Relaxed surfaces of MgLi3SbTe3Cs4 (C2/m)

Miller indices refer to the conventional cell with roughly a = 13.8 Å, b = 13.8 Å, c = 8.2 Å, beta = 90.1°. A slab's termination, or an adsorbate's site, needn't be the most stable one. Unless it was free, the lattice is the bulk crystal's, which may come from another functional.

A (001) slab (16 Cs, 12 Li, 4 Mg, 4 Sb and 12 Te atoms), relaxed in r2SCAN+rVV10:
48
Lattice="9.7432 0 0 -0.0049 9.7432 0 0 0 30.4445" pbc="T T F"
Cs 1.263 1.263 7.825
Cs 6.056 1.209 7.894
Cs 1.206 6.057 7.894
Cs 6.097 6.1 7.923
Sb 8.548 8.552 9.309
Te 8.508 3.639 9.42
Te 3.666 3.668 9.395
Te 3.635 8.51 9.42
Mg 8.593 1.158 10.908
Li 3.594 1.251 10.923
Li 1.249 3.594 10.923
Li 6.058 3.682 10.917
Li 3.679 6.06 10.917
Li 8.498 6.153 10.905
Li 6.149 8.501 10.905
Mg 1.154 8.593 10.908
Te 6.106 1.238 12.413
Te 1.235 6.107 12.413
Te 6.075 6.078 12.436
Sb 1.201 1.202 12.489
Cs 3.65 3.651 13.932
Cs 8.532 3.684 13.947
Cs 3.679 8.533 13.947
Cs 8.486 8.49 13.995
Cs 1.242 1.242 16.449
Cs 6.048 1.199 16.497
Cs 1.196 6.049 16.497
Cs 6.078 6.081 16.512
Te 8.493 3.626 18.032
Te 3.652 3.654 18.008
Te 3.621 8.495 18.032
Sb 8.527 8.531 17.955
Mg 8.574 1.139 19.537
Li 3.579 1.232 19.54
Li 1.23 3.579 19.54
Li 6.048 3.673 19.528
Li 3.67 6.05 19.528
Li 8.479 6.138 19.522
Li 6.134 8.482 19.522
Mg 1.135 8.575 19.537
Te 6.093 1.222 21.025
Te 1.219 6.094 21.025
Te 6.062 6.065 21.049
Sb 1.18 1.181 21.136
Cs 3.631 3.632 22.522
Cs 8.522 3.676 22.551
Cs 3.671 8.523 22.551
Cs 8.465 8.469 22.62

A (110) slab (16 Cs, 12 Li, 4 Mg, 4 Sb and 12 Te atoms), relaxed in r2SCAN+rVV10:
48
Lattice="8.2348 0 0 0.0126 9.7432 0 0 0 33.4971" pbc="T T F"
Cs 5.71 3.628 7.586
Cs 5.635 8.558 7.636
Te 1.76 3.653 7.942
Te 1.715 8.508 8.032
Li 0.642 6.048 8.215
Li 0.602 1.251 8.331
Li 0.199 3.602 10.332
Te 6.946 6.091 10.273
Sb 6.884 1.209 10.363
Cs 3.16 1.278 10.53
Cs 3.139 6.029 10.548
Mg 0.214 8.575 10.47
Mg 0.084 1.155 12.851
Cs 5.467 3.706 12.886
Cs 5.43 8.462 12.906
Te 1.505 3.647 13.024
Li 0.11 6.139 12.993
Sb 1.591 8.522 12.973
Te 6.831 1.234 15.399
Li 0.036 8.498 15.396
Li 0.037 3.676 15.523
Cs 2.902 6.097 15.544
Te 6.814 6.077 15.473
Cs 2.901 1.194 15.561
Cs 5.359 8.545 17.936
Cs 5.358 3.641 17.953
Te 1.446 3.662 18.024
Li 8.223 6.063 17.975
Li 8.224 1.241 18.101
Te 1.429 8.504 18.098
Sb 6.669 1.216 20.524
Li 8.15 3.599 20.505
Te 6.755 6.091 20.473
Cs 2.83 1.277 20.591
Cs 2.793 6.032 20.611
Mg 8.176 8.584 20.646
Cs 5.121 3.71 22.949
Mg 8.046 1.163 23.028
Cs 5.1 8.46 22.968
Sb 1.376 8.529 23.134
Te 1.314 3.647 23.224
Li 8.061 6.136 23.165
Li 7.658 8.488 25.166
Li 7.618 3.69 25.282
Te 6.545 1.23 25.465
Te 6.5 6.086 25.555
Cs 2.625 1.18 25.861
Cs 2.55 6.11 25.911

A (001) slab (24 Cs, 18 Li, 6 Mg, 6 Sb and 18 Te atoms), relaxed in r2SCAN+rVV10 with the first 24 atoms held:
72
Lattice="9.7432 0 0 -0.0049 9.7432 0 0 0 38.6793" pbc="T T F"
Cs 1.245 1.246 16.425
Cs 6.049 1.205 16.461
Cs 1.202 6.049 16.461
Cs 6.075 6.078 16.474
Sb 8.516 8.52 17.823
Te 8.492 3.639 17.917
Te 3.657 3.659 17.897
Te 3.635 8.494 17.917
Mg 8.576 1.145 19.34
Li 3.581 1.242 19.341
Li 1.24 3.582 19.341
Li 6.045 3.675 19.34
Li 3.672 6.047 19.34
Li 8.477 6.14 19.338
Li 6.136 8.48 19.338
Mg 1.141 8.577 19.34
Te 6.082 1.228 20.762
Te 1.225 6.083 20.762
Te 6.06 6.063 20.783
Sb 1.201 1.202 20.856
Cs 3.642 3.643 22.206
Cs 8.515 3.673 22.219
Cs 3.668 8.517 22.219
Cs 8.472 8.476 22.255
Cs 6.045 1.199 7.829
Cs 1.253 1.253 7.754
Cs 1.196 6.046 7.829
Cs 6.087 6.09 7.858
Sb 8.54 8.544 9.244
Te 3.655 3.656 9.326
Te 8.5 3.628 9.353
Te 3.623 8.502 9.353
Mg 8.581 1.152 10.844
Li 6.047 3.674 10.849
Li 3.671 6.049 10.849
Li 8.487 6.142 10.837
Li 6.138 8.49 10.837
Mg 1.148 8.582 10.844
Li 3.583 1.244 10.86
Li 1.242 3.584 10.86
Te 6.097 1.229 12.349
Te 1.226 6.098 12.349
Sb 1.191 1.192 12.433
Te 6.065 6.068 12.367
Cs 3.643 3.645 13.855
Cs 8.521 3.678 13.872
Cs 3.674 8.522 13.872
Cs 8.473 8.478 13.912
Cs 1.244 1.244 24.767
Cs 6.043 1.199 24.807
Cs 1.196 6.044 24.807
Cs 6.074 6.077 24.824
Sb 8.526 8.53 26.246
Te 8.491 3.624 26.33
Te 3.652 3.654 26.312
Te 3.62 8.493 26.33
Mg 8.569 1.14 27.836
Li 3.579 1.231 27.842
Li 1.23 3.58 27.842
Li 6.047 3.673 27.831
Li 3.67 6.048 27.831
Li 8.475 6.138 27.82
Li 6.134 8.478 27.82
Mg 1.136 8.57 27.836
Te 6.094 1.22 29.327
Te 1.217 6.094 29.327
Sb 1.177 1.178 29.435
Te 6.063 6.066 29.353
Cs 3.63 3.632 30.821
Cs 8.521 3.676 30.85
Cs 3.672 8.523 30.85
Cs 8.464 8.468 30.925
